Relaxed surfaces of ZrGa3 (I4/mmm)

Miller indices refer to the conventional cell with roughly a = 4.0 Å, c = 17.5 Å. A slab's termination, or an adsorbate's site, needn't be the most stable one. Unless it was free, the lattice is the bulk crystal's, which may come from another functional.

A (100) slab (24 Ga and 8 Zr atoms), relaxed in RPBE:
32
Lattice="4.024 0 0 0 17.7407 0 0 0 21.0359" pbc="T T F"
Ga 0 5.681 7.346
Ga 2.012 8.87 7.336
Ga 0 12.059 7.346
Ga 2.012 4.038 7.384
Ga 2.012 13.703 7.384
Ga 2.012 0 7.454
Zr 0 2.018 7.733
Zr 0 15.723 7.733
Ga 0 8.87 9.218
Zr 2.012 6.712 9.291
Zr 2.012 11.028 9.291
Ga 0 4.279 9.635
Ga 0 13.462 9.635
Ga 0 0 9.724
Ga 2.012 2.031 9.712
Ga 2.012 15.71 9.712
Ga 0 6.839 11.324
Ga 2.012 8.87 11.312
Ga 0 10.901 11.324
Ga 2.012 4.591 11.401
Ga 2.012 13.15 11.401
Zr 0 2.158 11.745
Zr 0 15.583 11.745
Ga 2.012 0 11.817
Zr 2.012 6.852 13.302
Zr 2.012 10.889 13.302
Ga 0 8.87 13.582
Ga 0 0 13.7
Ga 2.012 3.189 13.69
Ga 0 4.832 13.652
Ga 0 12.908 13.652
Ga 2.012 14.552 13.69

A (100) slab with O added as an adsorbate (48 Ga, 1 O and 16 Zr atoms), relaxed in RPBE with the first 32 atoms held:
65
Lattice="8.0479 0 0 0 17.7407 0 0 0 21.0359" pbc="T T F"
Ga 2.012 4.038 6.134
Ga 6.036 4.038 6.134
Ga 0 5.681 6.096
Ga 4.024 5.681 6.096
Ga 2.012 8.87 6.086
Ga 6.036 8.87 6.086
Ga 0 12.059 6.096
Ga 4.024 12.059 6.096
Ga 2.012 13.703 6.134
Ga 6.036 13.703 6.134
Ga 2.012 0 6.204
Ga 6.036 0 6.204
Zr 0 2.018 6.483
Zr 4.024 2.018 6.483
Zr 0 15.723 6.483
Zr 4.024 15.723 6.483
Zr 2.012 6.712 8.041
Zr 6.036 6.712 8.041
Ga 0 8.87 7.968
Ga 4.024 8.87 7.968
Zr 2.012 11.028 8.041
Zr 6.036 11.028 8.041
Ga 0 4.279 8.385
Ga 4.024 4.279 8.385
Ga 0 13.462 8.385
Ga 4.024 13.462 8.385
Ga 0 0 8.474
Ga 4.024 0 8.474
Ga 2.012 2.031 8.462
Ga 6.036 2.031 8.462
Ga 2.012 15.71 8.462
Ga 6.036 15.71 8.462
Ga 6.034 8.856 10.049
Ga 6.035 4.527 10.061
Ga 2.012 4.655 10.072
Ga 0.012 6.809 10.103
Ga 4.014 6.805 10.107
Ga 2.013 8.833 10.117
Ga 0.003 10.876 10.082
Ga 4.021 10.878 10.083
Ga 2.012 13.119 10.119
Ga 6.036 13.206 10.217
Ga 6.036 0.022 10.376
Zr 0.024 2.156 10.513
Zr 4.001 2.155 10.51
Zr 0.018 15.611 10.52
Zr 4.005 15.61 10.519
Ga 2.013 0.005 10.817
Zr 6.04 6.861 12.038
Zr 6.036 10.829 12.056
Zr 2.011 10.911 12.067
Zr 2.013 6.601 12.22
Ga 2.022 3.405 12.391
Ga 4.645 4.4 12.39
Ga 7.457 4.415 12.378
Ga 0.047 8.84 12.37
Ga 3.977 8.84 12.37
Ga 4.091 12.894 12.392
Ga 7.98 12.895 12.391
Ga 2.012 14.431 12.404
Ga 6.035 14.679 12.549
Ga 4.479 17.487 12.58
Ga 7.602 17.494 12.577
Ga 6.037 1.882 12.695
O 2.026 5.104 13.439

A (100) slab with O added as an adsorbate (48 Ga, 1 O and 16 Zr atoms), relaxed in RPBE with the first 32 atoms held:
65
Lattice="8.0479 0 0 0 17.7407 0 0 0 21.0359" pbc="T T F"
Ga 2.012 4.038 6.134
Ga 6.036 4.038 6.134
Ga 0 5.681 6.096
Ga 4.024 5.681 6.096
Ga 2.012 8.87 6.086
Ga 6.036 8.87 6.086
Ga 0 12.059 6.096
Ga 4.024 12.059 6.096
Ga 2.012 13.703 6.134
Ga 6.036 13.703 6.134
Ga 2.012 0 6.204
Ga 6.036 0 6.204
Zr 0 2.018 6.483
Zr 4.024 2.018 6.483
Zr 0 15.723 6.483
Zr 4.024 15.723 6.483
Zr 2.012 6.712 8.041
Zr 6.036 6.712 8.041
Ga 0 8.87 7.968
Ga 4.024 8.87 7.968
Zr 2.012 11.028 8.041
Zr 6.036 11.028 8.041
Ga 0 4.279 8.385
Ga 4.024 4.279 8.385
Ga 0 13.462 8.385
Ga 4.024 13.462 8.385
Ga 0 0 8.474
Ga 4.024 0 8.474
Ga 2.012 2.031 8.462
Ga 6.036 2.031 8.462
Ga 2.012 15.71 8.462
Ga 6.036 15.71 8.462
Ga 0.01 6.817 9.992
Ga 6.039 4.628 10.132
Ga 2.051 8.834 10.066
Ga 5.999 8.815 10.127
Ga 0 10.907 10.07
Ga 4.026 10.866 10.067
Ga 6.034 13.134 10.124
Ga 2.008 4.477 10.249
Ga 4.037 6.724 10.223
Ga 2.01 13.215 10.215
Ga 2.009 0.035 10.365
Zr 4.055 2.137 10.451
Zr 8.003 2.147 10.473
Zr 4.037 15.633 10.52
Zr 8.037 15.636 10.528
Ga 6.059 0.018 10.846
Zr 2.054 10.848 12.045
Zr 1.749 6.844 12.146
Zr 5.989 10.936 12.061
Zr 6.423 6.684 12.208
Ga 8.004 9.022 12.205
Ga 5.89 3.38 12.413
Ga 4.076 8.762 12.402
Ga 0.063 12.895 12.4
Ga 3.952 12.951 12.387
Ga 6.05 14.465 12.412
Ga 0.44 4.09 12.542
Ga 3.563 4.554 12.573
Ga 1.997 14.708 12.56
Ga 0.61 17.516 12.638
Ga 3.635 17.561 12.554
Ga 2.169 2.023 12.754
O 0.098 5.944 13.196

A (100) slab with O added as an adsorbate (48 Ga, 1 O and 16 Zr atoms), relaxed in RPBE with the first 32 atoms held:
65
Lattice="8.0479 0 0 0 17.7407 0 0 0 21.0359" pbc="T T F"
Ga 2.012 4.038 6.134
Ga 6.036 4.038 6.134
Ga 0 5.681 6.096
Ga 4.024 5.681 6.096
Ga 2.012 8.87 6.086
Ga 6.036 8.87 6.086
Ga 0 12.059 6.096
Ga 4.024 12.059 6.096
Ga 2.012 13.703 6.134
Ga 6.036 13.703 6.134
Ga 2.012 0 6.204
Ga 6.036 0 6.204
Zr 0 2.018 6.483
Zr 4.024 2.018 6.483
Zr 0 15.723 6.483
Zr 4.024 15.723 6.483
Zr 2.012 6.712 8.041
Zr 6.036 6.712 8.041
Ga 0 8.87 7.968
Ga 4.024 8.87 7.968
Zr 2.012 11.028 8.041
Zr 6.036 11.028 8.041
Ga 0 4.279 8.385
Ga 4.024 4.279 8.385
Ga 0 13.462 8.385
Ga 4.024 13.462 8.385
Ga 0 0 8.474
Ga 4.024 0 8.474
Ga 2.012 2.031 8.462
Ga 6.036 2.031 8.462
Ga 2.012 15.71 8.462
Ga 6.036 15.71 8.462
Ga 0 6.812 10.017
Ga 4.024 10.866 10.05
Ga 1.965 8.853 10.141
Ga 6.083 8.853 10.141
Ga 0 10.941 10.092
Ga 2.025 13.174 10.148
Ga 6.023 13.174 10.148
Ga 2.067 4.574 10.188
Ga 5.981 4.574 10.188
Ga 4.024 6.882 10.173
Zr 0 2.102 10.465
Zr 4.024 2.158 10.464
Zr 0 15.61 10.501
Zr 4.024 15.605 10.499
Ga 2.012 0.002 10.564
Ga 6.036 0.002 10.564
Zr 2.074 10.961 12.056
Zr 5.974 10.961 12.056
Ga 0 4.516 12.172
Zr 1.732 6.867 12.216
Zr 6.316 6.867 12.216
Ga 4.024 8.818 12.328
Ga 0 12.941 12.348
Ga 4.024 0.028 12.446
Ga 4.024 13.012 12.401
Ga 1.991 14.606 12.436
Ga 6.057 14.606 12.436
Ga 2.121 3.093 12.5
Ga 5.927 3.093 12.5
Ga 4.024 4.952 12.457
Ga 0 17.735 12.494
Ga 0 9.28 12.8
O 0 7.371 13.331

A (100) slab (48 Ga and 16 Zr atoms), relaxed in RPBE with the first 32 atoms held:
64
Lattice="8.0479 0 0 0 17.7407 0 0 0 21.0359" pbc="T T F"
Ga 2.012 4.038 6.134
Ga 6.036 4.038 6.134
Ga 0 5.681 6.096
Ga 4.024 5.681 6.096
Ga 2.012 8.87 6.086
Ga 6.036 8.87 6.086
Ga 0 12.059 6.096
Ga 4.024 12.059 6.096
Ga 2.012 13.703 6.134
Ga 6.036 13.703 6.134
Ga 2.012 0 6.204
Ga 6.036 0 6.204
Zr 0 2.018 6.483
Zr 4.024 2.018 6.483
Zr 0 15.723 6.483
Zr 4.024 15.723 6.483
Zr 2.012 6.712 8.041
Zr 6.036 6.712 8.041
Ga 0 8.87 7.968
Ga 4.024 8.87 7.968
Zr 2.012 11.028 8.041
Zr 6.036 11.028 8.041
Ga 0 4.279 8.385
Ga 4.024 4.279 8.385
Ga 0 13.462 8.385
Ga 4.024 13.462 8.385
Ga 0 0 8.474
Ga 4.024 0 8.474
Ga 2.012 2.031 8.462
Ga 6.036 2.031 8.462
Ga 2.012 15.71 8.462
Ga 6.036 15.71 8.462
Ga 6.037 8.855 10.047
Ga 2.009 4.584 10.137
Ga 6.05 4.585 10.142
Ga 0.005 6.833 10.072
Ga 4.023 6.824 10.078
Ga 2.014 8.875 10.088
Ga 0.001 10.915 10.069
Ga 4.022 10.91 10.072
Ga 2.012 13.179 10.091
Ga 6.029 13.164 10.164
Ga 1.965 0.009 10.454
Zr 4.031 2.14 10.49
Zr 8.04 2.142 10.471
Zr 0.022 15.62 10.515
Zr 4 15.596 10.49
Ga 6.072 17.728 10.781
Zr 6.032 10.819 12.041
Zr 2.012 10.947 12.049
Zr 2.008 6.82 12.055
Zr 6.051 6.862 12.05
Ga 2.036 3.214 12.416
Ga 6.033 3.172 12.41
Ga 4.055 4.847 12.424
Ga 8.038 4.799 12.427
Ga 0.033 8.866 12.36
Ga 3.997 8.856 12.356
Ga 7.902 12.876 12.402
Ga 6.031 14.704 12.427
Ga 3.754 0.184 12.51
Ga 4.183 12.881 12.461
Ga 2.035 14.2 12.472
Ga 1.521 16.736 12.953
